Relaxed surfaces of Sr3Rh8O16 (Pmm2)

Miller indices refer to the conventional cell with roughly a = 6.2 Å, b = 11.4 Å, c = 5.3 Å. A slab's termination, or an adsorbate's site, needn't be the most stable one. Unless it was free, the lattice is the bulk crystal's, which may come from another functional.

A (010) slab (32 O, 16 Rh and 6 Sr atoms), relaxed in r2SCAN:
54
Lattice="8.1315 0 0 1.1606 8.0483 0 0 0 26.7773" pbc="T T F"
Sr 3.52 0.63 8.059
O 1.742 0.343 9.523
O 4.058 2.349 9.523
O 6.94 1.349 9.563
O 6.407 4.378 9.585
O 3.481 5.396 9.563
O 8.691 6.356 9.585
O 5.819 7.364 9.57
O 1.167 3.346 9.651
Rh 8.103 0 10.479
Rh 7.538 3.017 10.522
Rh 4.65 4.052 10.479
Rh 1.745 5.042 10.522
Rh 5.239 1.021 10.577
Rh 2.318 2.018 10.586
Rh 6.986 6.016 10.554
Rh 4.048 7.033 10.577
O 5.806 2.701 11.542
O 2.305 6.711 11.542
O 3.474 0.683 11.605
O 0.574 1.664 11.622
O 2.917 3.693 11.622
O 8.129 4.697 11.569
O 5.21 5.686 11.625
O 7.567 7.728 11.625
Sr 1.076 3.451 13.385
Sr 4.759 3.894 13.389
Sr 5.722 7.476 13.393
Sr 1.273 7.918 13.389
O 3.483 0.673 15.209
O 0.564 1.661 15.153
O 5.791 2.686 15.236
O 2.922 3.703 15.153
O 8.121 4.706 15.173
O 5.221 5.688 15.156
O 2.321 6.724 15.236
O 7.563 7.717 15.156
Rh 2.341 1.991 16.225
Rh 7.534 3.008 16.201
Rh 1.754 5.045 16.201
Rh 6.965 6.041 16.192
Rh 0.005 0.028 16.299
Rh 5.231 1.017 16.257
Rh 4.618 4.024 16.299
Rh 4.053 7.04 16.257
O 5.814 7.37 17.127
O 1.761 0.353 17.193
O 6.967 1.371 17.216
O 4.045 2.331 17.193
O 1.173 3.339 17.207
O 3.455 5.372 17.216
O 6.388 4.367 17.255
O 8.704 6.373 17.255
Sr 8.167 4.653 18.718

A (221) slab (80 O, 40 Rh and 15 Sr atoms, net moment 1.3 μB), relaxed in r2SCAN with the first 46 atoms held:
135
Lattice="12.2943 0 0 -3.0729 12.5611 0 0 0 27.5778" pbc="T T F"
Sr 6.234 7.319 11.719
O -1.533 9.268 11.734
O 4.591 9.285 11.698
O 7.693 9.293 11.713
O 1.555 9.35 11.734
O 4.589 2.687 12.522
O 1.531 2.708 12.56
O 10.766 2.665 12.568
O 7.713 2.791 12.576
O -0.02 4.948 12.607
O 3.082 4.93 12.611
O 6.151 4.93 12.644
O 9.239 4.878 12.58
Sr -1.684 6.885 12.645
O 0.029 10.69 13.333
Sr 10.732 0.259 13.385
O 3.083 10.777 13.425
O 6.142 10.756 13.386
O 9.2 10.799 13.378
Rh 6.148 3.148 13.74
Rh -0.005 3.239 13.787
Rh 3.081 3.23 13.775
Rh 9.228 3.23 13.775
Rh 1.545 9.489 13.764
Rh 4.606 9.474 13.765
Rh 7.692 9.489 13.764
Rh -1.536 9.568 13.806
Sr 1.624 6.191 14.13
O 6.151 8.14 14.145
O -0.02 8.157 14.109
O 3.082 8.165 14.124
O 9.239 8.222 14.145
O -0.021 1.559 14.932
O 6.156 1.537 14.979
O 9.214 1.58 14.971
O 3.102 1.663 14.987
O 4.628 3.75 14.991
O 7.664 3.82 15.018
O 10.766 3.802 15.021
O 1.54 3.803 15.054
Sr 5.999 5.757 15.056
O 7.713 9.562 15.744
O -1.528 9.649 15.836
O 1.531 9.628 15.797
O 4.589 9.671 15.789
Sr 3.049 11.692 15.796
O 4.614 4.929 7.811
O 1.52 4.956 7.797
O 10.749 5.117 7.834
O 7.689 4.613 7.888
O -0.014 0.236 8.51
O 6.151 0.292 8.606
O 9.188 0.358 8.6
O 3.075 0.401 8.744
Sr 7.68 2.283 8.827
Rh 3.066 5.244 8.852
Rh 6.138 5.329 8.888
Rh 0.01 5.378 8.896
Rh 9.198 5.357 8.899
Rh 1.529 11.741 8.99
Rh 4.616 11.71 9.016
Rh -1.553 11.786 8.957
Rh 7.665 11.787 8.992
O -0.016 10.365 9.26
O 3.065 10.387 9.346
O 9.196 10.41 9.28
O 6.16 10.454 9.301
Sr -1.63 8.526 9.375
O 1.557 6.023 10.111
O 7.664 6.039 10.112
O 4.593 6.099 10.149
O 3.075 3.814 10.222
O 6.129 3.836 10.178
O 9.215 3.826 10.161
O 0.026 3.859 10.167
O 10.746 6.101 10.195
Sr 2.936 8.052 10.15
O -1.544 11.841 10.94
Sr 3.022 1.374 11.032
O 7.685 11.845 10.969
O 1.515 11.884 10.952
O 4.633 11.872 10.952
Rh 10.773 4.304 11.338
Rh 0.008 10.581 11.338
Rh 6.144 10.588 11.329
Rh 9.209 10.581 11.343
Rh 1.529 4.387 11.372
Rh 4.601 4.388 11.389
Rh 7.692 4.379 11.381
Rh 3.081 10.677 11.39
Rh 1.541 2.031 16.158
Rh 4.613 2.109 16.19
Rh 7.676 2.118 16.2
Rh 10.77 2.092 16.197
Rh 0.012 8.346 16.191
Rh 3.067 8.348 16.187
Rh 9.224 8.348 16.177
Rh 6.15 8.431 16.223
Sr 9.32 5.049 16.513
O 1.522 6.986 16.472
O 7.67 7.028 16.563
O -1.51 7.062 16.602
O 4.619 7.093 16.597
O 7.641 0.483 17.407
O 0.027 2.614 17.389
O 3.046 2.671 17.431
O 6.137 2.691 17.423
O 1.537 0.427 17.454
O 4.631 0.487 17.455
O 10.792 0.509 17.464
O 9.235 2.68 17.478
Sr 1.37 4.693 17.535
Sr -1.658 10.597 17.945
O 3.082 8.434 18.196
O 6.176 8.424 18.238
O 9.22 8.481 18.225
O -0.023 8.607 18.227
Rh 7.683 7.136 18.547
Rh 9.217 1.059 18.612
Rh -1.495 7.174 18.575
Rh 4.616 7.165 18.555
Rh -0.017 1.141 18.688
Rh 3.081 1.122 18.689
Rh 6.166 1.18 18.67
Rh 1.555 7.352 18.756
O 9.269 5.825 18.884
O 6.16 5.946 18.947
Sr 4.693 4.045 19.037
O 3.055 5.896 18.953
O 0.068 6.112 19.086
O 10.733 1.733 19.742
O 7.718 1.804 19.729
O 1.538 1.412 19.781
O 4.604 1.72 19.774
Sr 9.292 3.637 19.927

A (011) slab (48 O, 24 Rh and 9 Sr atoms, net moment 3.6 μB), relaxed in r2SCAN with the first 32 atoms held:
81
Lattice="6.1465 0 0 0 12.5613 0 0 0 29.9279" pbc="T T F"
O 1.513 10.026 12.522
O 4.633 10.026 12.522
O 0 12.201 12.513
O 3.073 12.258 12.584
Sr 0 7.977 12.721
O 0 5.633 13.372
O 3.073 5.684 13.408
Rh 1.536 4.36 13.769
Rh 4.61 4.36 13.769
Rh 3.073 10.6 13.766
Rh 0 10.696 13.804
O 3.073 3.082 14.168
O 0 3.174 14.167
O 3.073 8.919 14.921
O 0 8.978 14.937
O 1.566 11.162 15.01
O 4.58 11.162 15.01
Sr 3.073 6.587 15.69
O 1.513 4.56 15.842
O 4.633 4.56 15.842
Rh 0 3.147 16.149
Rh 3.073 3.237 16.199
Rh 1.536 9.49 16.169
Rh 4.61 9.49 16.169
O 1.566 1.922 16.564
O 4.58 1.922 16.564
Sr 3.073 12.437 16.611
O 1.513 7.769 17.344
O 4.633 7.769 17.344
O 0 9.944 17.335
O 3.073 10.002 17.406
Sr 0 5.721 17.543
Sr 0 10.161 7.751
O 1.491 12.122 7.84
O 4.655 12.122 7.84
O 0 7.837 8.28
O 3.073 7.898 8.486
Rh 1.539 6.679 8.816
Rh 4.607 6.679 8.816
Rh 3.073 0.082 8.891
Rh 0 0.239 8.955
O 0 5.515 9.306
O 3.073 5.529 9.396
O 1.592 0.81 10.135
O 4.554 0.81 10.135
O 0 11.195 10.087
O 3.073 11.159 10.139
Sr 3.073 8.788 10.855
O 1.52 6.862 11.127
O 4.626 6.862 11.127
Rh 0 5.458 11.319
Rh 3.073 5.549 11.384
Rh 1.532 11.73 11.351
Rh 4.614 11.73 11.351
Sr 3.073 2.145 11.739
O 1.569 4.211 11.733
O 4.578 4.211 11.733
O 0 3.378 18.197
O 3.073 3.44 18.222
Rh 1.525 2.129 18.612
Rh 4.621 2.129 18.612
Rh 3.073 8.335 18.582
Rh 0 8.418 18.604
O 0 0.897 19.035
O 3.073 0.873 19.019
O 1.563 8.931 19.772
O 4.584 8.931 19.772
O 0 6.733 19.851
O 3.073 6.693 19.872
Sr 3.073 4.273 20.436
O 1.531 2.352 20.674
O 4.616 2.352 20.674
Rh 0 0.984 20.982
Rh 3.073 0.994 20.978
Rh 1.531 7.453 21.088
Rh 4.616 7.453 21.088
Sr 3.073 10.462 21.168
O 1.539 12.394 21.378
O 4.608 12.394 21.378
O 0 7.819 22.133
O 3.073 8.148 22.123

A (201) slab (64 O, 32 Rh and 12 Sr atoms), relaxed in r2SCAN with the first 54 atoms held:
108
Lattice="11.3773 0 0 0 12.2943 0 0 0 26.869" pbc="T T F"
O 3.855 3.094 11.212
O 7.522 3.094 11.212
Sr 0 6.06 11.184
O 3.82 6.153 11.238
O 7.558 6.153 11.238
O 3.738 12.265 11.218
O 7.64 12.265 11.218
O 3.855 9.212 11.264
O 7.522 9.212 11.264
Rh 2.922 1.536 12.121
Rh 8.456 1.536 12.121
Rh 2.832 4.602 12.117
Rh 8.545 4.602 12.117
Rh 2.819 7.689 12.124
Rh 8.559 7.689 12.124
Rh 2.832 10.75 12.117
Rh 8.545 10.75 12.117
Sr 0 1.684 12.207
O 1.771 0.02 12.993
O 9.606 0.02 12.993
O 1.846 3.056 12.998
O 9.531 3.056 12.998
O 1.771 6.144 13.034
O 9.606 6.144 13.034
O 1.786 9.212 13.004
Sr 5.689 9.246 13.023
O 9.592 9.212 13.004
Sr 0 10.671 13.846
O 3.855 1.528 13.925
O 7.522 1.528 13.925
O 3.738 4.582 13.879
O 7.64 4.582 13.879
O 3.855 7.705 13.874
O 7.522 7.705 13.874
O 3.82 10.763 13.899
O 7.558 10.763 13.899
Rh 2.819 0.005 14.786
Rh 8.559 0.005 14.786
Rh 2.832 3.066 14.778
Rh 8.545 3.066 14.778
Rh 2.922 6.146 14.783
Rh 8.456 6.146 14.783
Rh 2.832 9.213 14.779
Rh 8.545 9.213 14.779
Sr 0 6.295 14.868
O 1.786 1.528 15.665
O 9.592 1.528 15.665
Sr 5.689 1.562 15.685
O 1.771 4.63 15.655
O 9.606 4.63 15.655
O 1.846 7.666 15.66
O 9.531 7.666 15.66
O 1.771 10.754 15.695
O 9.606 10.754 15.695
O 3.688 7.698 8.585
O 7.69 7.698 8.585
O 3.716 1.526 8.718
O 7.662 1.525 8.718
O 3.838 4.614 8.705
O 7.539 4.613 8.705
O 3.838 10.818 8.68
O 7.539 10.818 8.681
Sr 5.688 0.034 9.278
Rh 2.926 6.168 9.447
Rh 8.451 6.168 9.447
Rh 2.77 0.015 9.497
Rh 8.607 0.015 9.497
Rh 2.87 3.083 9.505
Rh 8.507 3.083 9.504
Rh 3.047 9.241 9.455
Rh 8.33 9.241 9.455
Sr 0 9.351 9.666
O 1.819 4.647 10.308
O 9.558 4.647 10.308
Sr 5.689 4.672 10.324
O 1.749 7.71 10.331
O 9.628 7.71 10.331
O 1.799 10.704 10.349
O 9.578 10.704 10.349
O 1.794 1.575 10.414
O 9.584 1.575 10.414
O 3.861 0.006 16.532
O 7.515 0.005 16.532
O 3.819 3.077 16.558
O 7.559 3.077 16.558
O 3.765 6.145 16.587
O 7.61 6.146 16.586
O 3.741 9.19 16.555
O 7.636 9.19 16.555
Sr 0 3.002 16.785
Rh 2.764 1.527 17.408
Rh 8.613 1.527 17.408
Rh 2.757 4.621 17.403
Rh 8.619 4.621 17.403
Rh 2.75 7.676 17.402
Rh 8.625 7.676 17.402
Rh 2.846 10.746 17.405
Rh 8.531 10.746 17.405
Sr -0.001 10.998 17.72
O 1.764 6.137 18.209
O 9.607 6.137 18.213
O 1.715 9.236 18.221
O 9.661 9.236 18.221
O 1.92 3.071 18.268
O 9.459 3.071 18.268
O 1.97 12.28 18.29
O 9.405 12.281 18.29
Sr -0.001 7.545 18.913

A (211) slab (64 O, 32 Rh and 12 Sr atoms, net moment 1.3 μB), relaxed in r2SCAN with the first 45 atoms held:
108
Lattice="12.2943 0 0 4.6107 11.6845 0 0 0 26.6174" pbc="T T F"
Rh 10.758 6.415 11.389
Rh 4.606 6.514 11.416
Rh 7.692 6.503 11.406
Rh 13.839 6.503 11.406
Sr 3.049 3.515 11.637
O 7.713 1.42 12.027
O 4.589 1.536 12.048
O 1.531 1.496 12.065
O 10.766 1.524 12.098
Sr 10.61 9.24 12.138
O 3.082 7.32 12.508
O 6.151 7.327 12.54
O 9.239 7.262 12.489
O 12.275 7.336 12.501
Rh 3.081 0.334 12.696
Rh 9.228 0.334 12.696
Rh 12.289 0.319 12.7
Rh 6.148 0.42 12.72
O 4.589 5.107 12.883
O 10.766 5.095 12.933
O 13.825 5.135 12.916
O 7.713 5.22 12.915
O 6.151 10.777 13.347
O 12.275 10.786 13.308
O 15.376 10.797 13.321
O 9.239 10.858 13.33
Sr 13.918 8.867 13.734
Rh 6.148 5.809 13.981
Rh 3.081 5.897 13.998
Rh 9.228 5.897 13.997
Rh 12.289 5.908 14.007
Sr 10.732 2.909 14.229
O 3.102 0.814 14.618
O 12.273 0.93 14.64
O 6.156 0.918 14.69
O 9.214 0.889 14.656
Sr 5.999 8.634 14.73
O 4.628 6.656 15.08
O 7.664 6.73 15.092
O 10.766 6.714 15.099
O 13.834 6.721 15.131
Rh 9.228 11.412 15.287
Rh 12.289 11.397 15.292
Rh 15.376 11.412 15.288
Rh 6.148 11.498 15.312
O 4.617 6.385 7.807
O 13.825 6.403 7.82
O 7.686 6.032 7.916
O 10.771 6.359 7.853
Rh 3.075 6.923 8.768
Rh 6.159 6.917 8.773
Rh 9.24 6.924 8.802
Rh 12.29 6.934 8.827
Sr 7.695 3.958 9.267
O 6.179 2.009 9.539
O 12.294 1.96 9.476
O 9.202 2.082 9.53
O 3.079 2.148 9.615
O 7.698 7.841 9.801
O 13.837 7.854 9.849
O 10.765 7.815 9.9
O 4.644 7.951 9.885
Rh 4.622 1.015 10.146
Rh 1.537 1.051 10.118
Rh 7.686 0.943 10.151
Rh 10.762 1.095 10.154
O 6.129 5.724 10.348
O 9.207 5.682 10.332
O 3.086 5.733 10.362
O 12.337 5.7 10.351
Sr 15.265 9.554 10.722
O 4.637 11.362 10.713
O 13.851 11.44 10.709
O 7.704 11.48 10.686
O 10.739 11.438 10.795
Sr 6.439 9.487 11.026
O 9.215 4.543 15.539
O 12.294 4.523 15.494
O 6.134 4.548 15.582
O 3.11 4.625 15.563
O 13.817 10.127 15.855
O 7.676 10.214 15.976
O 4.617 10.267 15.972
O 10.776 10.254 16.021
Sr 6.084 2.323 16.522
Rh 7.699 5.445 16.636
Rh 10.774 5.403 16.592
Rh 13.84 5.353 16.575
Rh 4.603 5.48 16.637
Sr 9.311 8.272 16.658
O 10.762 0.312 17.201
O 4.604 0.395 17.229
O 7.701 0.454 17.197
O 1.524 0.282 17.254
Sr 13.599 8.147 17.476
O 9.241 6.086 17.633
O 12.307 6.056 17.593
O 6.166 6.236 17.649
O 3.051 6.322 17.608
Rh 4.597 10.815 17.859
Rh 7.675 10.846 17.868
Rh 10.777 10.899 17.895
Rh 13.871 11.037 17.99
O 15.341 9.649 18.519
O 6.154 9.731 18.473
O 9.242 9.854 18.531
O 12.36 9.984 18.602
Sr 4.748 7.832 18.714

A (231) slab (80 O, 40 Rh and 15 Sr atoms, net moment 1.7 μB), relaxed in r2SCAN with the first 54 atoms held:
135
Lattice="12.2943 0 0 1.5377 13.8997 0 0 0 27.1432" pbc="T T F"
O 10.766 0.534 12.099
O 1.531 0.578 12.098
O 4.589 0.564 12.057
O 7.713 0.657 12.129
Sr 6.234 5.265 12.07
O 4.64 9.834 12.066
O 1.516 9.933 12.129
O 10.752 9.889 12.13
O 7.693 9.904 12.171
Rh 3.075 8.647 12.337
Rh 6.155 8.576 12.282
Rh 9.216 8.561 12.281
Rh 12.303 8.576 12.282
O 4.591 7.204 12.39
O 7.693 7.21 12.407
O 10.761 7.181 12.423
O 1.555 7.263 12.437
O 9.239 2.711 12.495
O 3.082 2.758 12.534
O 12.275 2.775 12.534
Sr 12.27 11.922 12.486
O 6.151 2.752 12.566
Sr 10.61 4.677 12.907
Rh 6.148 0.806 13.337
Rh 3.081 0.881 13.386
Rh 9.228 0.882 13.385
Rh 12.289 0.888 13.399
Sr 1.624 3.736 14.249
O 12.323 8.305 14.245
O 1.516 12.935 14.236
O 3.083 8.375 14.35
O 6.142 8.36 14.308
O 9.2 8.404 14.308
O 7.693 12.905 14.278
O 10.752 12.949 14.277
O 4.64 13.028 14.308
Rh 1.545 7.047 14.461
Rh 4.606 7.032 14.459
Rh 7.692 7.047 14.461
Rh 10.758 7.118 14.516
O 3.082 5.681 14.585
O 6.151 5.652 14.602
O 9.239 5.734 14.616
O 12.275 5.675 14.569
O 1.54 1.223 14.745
O 4.628 1.182 14.673
O 7.664 1.246 14.712
O 10.766 1.229 14.713
Sr 7.659 10.393 14.665
Sr 5.999 3.148 15.086
Rh 3.075 13.177 15.516
Rh 6.155 13.252 15.564
Rh 9.216 13.259 15.578
Rh 12.303 13.252 15.564
O 7.689 3.423 7.798
O 1.519 3.601 7.801
O 4.62 3.553 7.804
O 10.742 3.751 7.857
Rh 3.073 3.685 8.886
Rh 6.154 3.766 8.92
Rh 9.18 3.8 8.937
Rh 12.295 3.834 8.95
Sr 9.264 13.811 9.812
O 9.202 2.07 9.94
O 12.32 2.113 9.938
O 3.074 2.02 9.986
O 6.15 2.07 9.959
Sr 10.621 6.911 9.989
O 3.071 11.324 9.994
O 6.102 11.421 10.011
O 9.228 11.468 9.996
O 12.296 11.39 10.065
O 12.254 8.742 10.203
O 9.179 8.821 10.222
Rh 1.529 10.131 10.164
Rh 4.609 10.109 10.151
Rh 7.661 10.225 10.214
Rh 10.745 10.192 10.173
O 1.568 4.251 10.251
O 4.583 4.307 10.304
O 7.662 4.289 10.265
O 10.752 4.318 10.349
O 3.062 8.729 10.279
O 6.186 8.884 10.279
Sr 4.506 13.242 10.558
Sr 2.93 6.262 10.658
Rh 1.532 2.426 11.214
Rh 4.6 2.423 11.232
Rh 10.773 2.362 11.172
Rh 7.691 2.47 11.242
Sr 9.31 2.19 16.381
O 1.541 6.841 16.491
O 7.712 6.807 16.46
O 10.765 6.813 16.5
O 4.587 6.884 16.5
O 3.075 11.368 16.504
O 6.172 11.429 16.518
O 9.179 11.435 16.47
O 12.324 11.465 16.526
Rh 3.069 5.504 16.645
Rh 9.236 5.536 16.642
Sr 3.019 8.919 16.624
O 1.536 4.109 16.681
Rh 12.297 5.513 16.652
Rh 6.158 5.578 16.7
O 7.659 4.131 16.771
O 4.618 4.196 16.83
O 10.789 4.151 16.804
O 1.564 13.539 16.831
O 4.584 13.583 16.882
O 7.675 13.604 16.885
O 10.77 13.589 16.934
Sr 1.368 1.653 17.312
Rh 4.618 11.833 17.844
Rh 10.755 11.789 17.757
Rh 1.518 11.855 17.841
Rh 7.706 11.894 17.84
O 9.21 5.112 18.598
O 3.085 5.22 18.63
O 12.302 5.224 18.624
Sr 4.686 0.739 18.708
Rh 7.678 3.859 18.736
O 6.184 5.199 18.684
Rh 4.619 3.914 18.769
Rh 10.794 3.897 18.77
O 9.266 2.516 18.852
O 3.054 2.608 18.937
O 6.14 2.627 18.953
Rh 1.562 4.041 18.997
O 3.074 11.922 18.965
O 6.141 12.224 19.018
O 9.257 12.323 18.989
O 12.27 12.254 18.983
O 12.358 2.749 19.079
Sr 9.295 0.186 19.518

A (221) slab (80 O, 40 Rh and 15 Sr atoms, net moment 2.4 μB), relaxed in r2SCAN with the first 54 atoms held:
135
Lattice="12.2943 0 0 -3.0729 12.5611 0 0 0 29.0774" pbc="T T F"
O 4.589 2.687 12.522
O 1.531 2.708 12.56
O 10.766 2.665 12.568
O 7.713 2.791 12.576
O -0.02 4.948 12.607
O 3.082 4.93 12.611
O 6.151 4.93 12.644
O 9.239 4.878 12.58
Sr -1.684 6.885 12.645
O 0.029 10.69 13.333
Sr 10.732 0.259 13.385
O 3.083 10.777 13.425
O 6.142 10.756 13.386
O 9.2 10.799 13.378
Rh 6.148 3.148 13.74
Rh -0.005 3.239 13.787
Rh 3.081 3.23 13.775
Rh 9.228 3.23 13.775
Rh 1.545 9.489 13.764
Rh 4.606 9.474 13.765
Rh 7.692 9.489 13.764
Rh -1.536 9.568 13.806
Sr 1.624 6.191 14.13
O 6.151 8.14 14.145
O -0.02 8.157 14.109
O 3.082 8.165 14.124
O 9.239 8.222 14.145
O -0.021 1.559 14.932
O 6.156 1.537 14.979
O 9.214 1.58 14.971
O 3.102 1.663 14.987
O 4.628 3.75 14.991
O 7.664 3.82 15.018
O 10.766 3.802 15.021
O 1.54 3.803 15.054
Sr 5.999 5.757 15.056
O 7.713 9.562 15.744
O -1.528 9.649 15.836
O 1.531 9.628 15.797
O 4.589 9.671 15.789
Sr 3.049 11.692 15.796
Rh 1.537 2.02 16.151
Rh 4.618 2.102 16.185
Rh 7.679 2.111 16.198
Rh 10.765 2.102 16.186
Rh -0.005 8.346 16.176
Rh 3.081 8.361 16.175
Rh 6.148 8.44 16.217
Rh 9.228 8.361 16.175
Sr 9.307 5.063 16.541
O -1.528 7.037 16.535
O 7.664 7.029 16.519
O 1.54 7.012 16.556
O 4.628 7.094 16.556
O 1.544 4.895 7.83
O 4.622 4.871 7.828
O 7.691 4.901 7.826
O 10.766 4.894 7.845
Rh 3.079 5.239 8.878
Rh -0.002 5.273 8.907
Rh 6.161 5.275 8.878
Rh 9.238 5.271 8.901
O 10.756 5.92 10.135
O 1.536 5.975 10.086
O 7.701 6.006 10.087
O 9.179 3.74 10.169
O 0.035 3.765 10.165
O 3.086 3.759 10.212
O 6.164 3.782 10.201
O 4.652 6.063 10.158
Sr 7.708 1.63 10.44
O -1.516 11.838 11.036
O 1.516 11.921 11.031
O 4.625 11.941 11.023
O 7.674 11.92 11.095
Sr 2.991 1.245 11.236
Rh 10.769 4.263 11.334
Sr 2.944 7.519 11.267
Rh 1.528 4.347 11.361
Rh 4.617 4.362 11.384
Rh 7.693 4.41 11.391
Rh -0.003 10.66 11.402
Rh 6.153 10.723 11.399
Rh 9.232 10.705 11.408
Rh 3.068 10.783 11.44
Sr 6.416 7.389 11.616
O 4.62 9.274 11.672
O 1.552 9.379 11.695
O 7.706 9.393 11.693
O -1.55 9.344 11.778
O 7.707 0.421 17.312
O 1.516 0.421 17.437
O 4.602 0.432 17.387
O 10.768 0.486 17.408
O 0.024 2.592 17.396
O 3.043 2.625 17.449
O 9.212 2.765 17.432
O 6.16 2.592 17.479
Sr 1.42 4.632 17.473
Sr -1.609 10.593 17.966
O 3.101 8.507 18.173
O 6.156 8.494 18.216
O 9.218 8.524 18.207
O -0.028 8.566 18.201
Rh 9.261 0.785 18.595
Rh 6.169 0.96 18.608
Rh -1.534 7.253 18.592
Rh 1.551 7.332 18.624
Rh 4.619 7.281 18.592
Rh 7.667 7.259 18.607
Rh 3.096 1.041 18.66
Rh -0.022 1.095 18.664
O 3.062 5.92 18.978
O 6.15 5.945 19.016
O 9.224 5.911 19.005
O 0.012 5.988 18.973
Sr 4.717 3.809 19.236
O 7.764 1.304 19.696
O 1.544 1.534 19.818
O 4.645 1.46 19.767
O 10.747 1.571 19.876
Sr 9.014 3.408 19.962
O -1.505 7.323 20.6
O 1.531 7.323 20.626
O 4.591 7.316 20.599
O 7.7 7.384 20.609
Rh 0.004 6.048 20.925
Rh 3.07 6.067 20.956
Rh 6.158 6.12 20.979
Rh 9.228 6.129 20.974
Sr 0.144 2.89 21.212
O 10.759 4.736 21.216
O 1.536 4.836 21.29
O 4.626 4.945 21.374
O 7.687 4.969 21.362

A (001) slab (32 O, 16 Rh and 6 Sr atoms), relaxed in r2SCAN with the first 23 atoms held:
54
Lattice="6.1465 0 0 0 11.3773 0 0 0 26.1547" pbc="T T F"
O 0 1.846 11.329
O 3.073 1.786 11.34
O 0 9.531 11.329
O 3.073 9.592 11.34
Sr 3.073 5.689 11.378
Rh 1.536 2.832 12.228
Rh 4.61 2.832 12.228
Rh 1.536 8.545 12.228
Rh 4.61 8.545 12.228
Sr 3.073 0 13.024
O 0 3.738 13.091
O 3.073 3.82 13.131
O 0 7.64 13.091
O 3.073 7.558 13.131
O 1.513 1.771 14.021
O 4.633 1.771 14.021
O 1.513 9.606 14.021
O 4.633 9.606 14.021
Rh 3.073 2.819 14.904
Rh 0 2.922 14.898
Rh 0 8.456 14.898
Rh 3.073 8.559 14.904
Sr 0 0 15.069
Sr 3.073 0 8.06
O 1.514 1.717 8.77
O 4.632 1.717 8.77
O 1.514 9.66 8.77
O 4.632 9.66 8.77
Rh 3.073 2.715 9.601
Rh 0 2.829 9.589
Rh 0 8.548 9.588
Rh 3.073 8.663 9.601
Sr 0 0 9.751
O 1.572 3.837 10.449
O 4.574 3.837 10.449
O 1.572 7.54 10.449
O 4.574 7.54 10.449
O 1.566 3.841 15.799
O 4.581 3.841 15.799
O 1.566 7.537 15.798
O 4.581 7.537 15.798
O 0 1.851 16.664
O 3.073 1.85 16.672
O 0 9.526 16.664
O 3.073 9.527 16.673
Sr 3.073 5.688 16.76
Rh 1.538 2.873 17.533
Rh 4.609 2.873 17.533
Rh 1.538 8.503 17.533
Rh 4.609 8.503 17.533
O 3.073 3.771 18.333
O 3.073 7.605 18.334
O 0 3.596 18.395
O 0 7.78 18.394
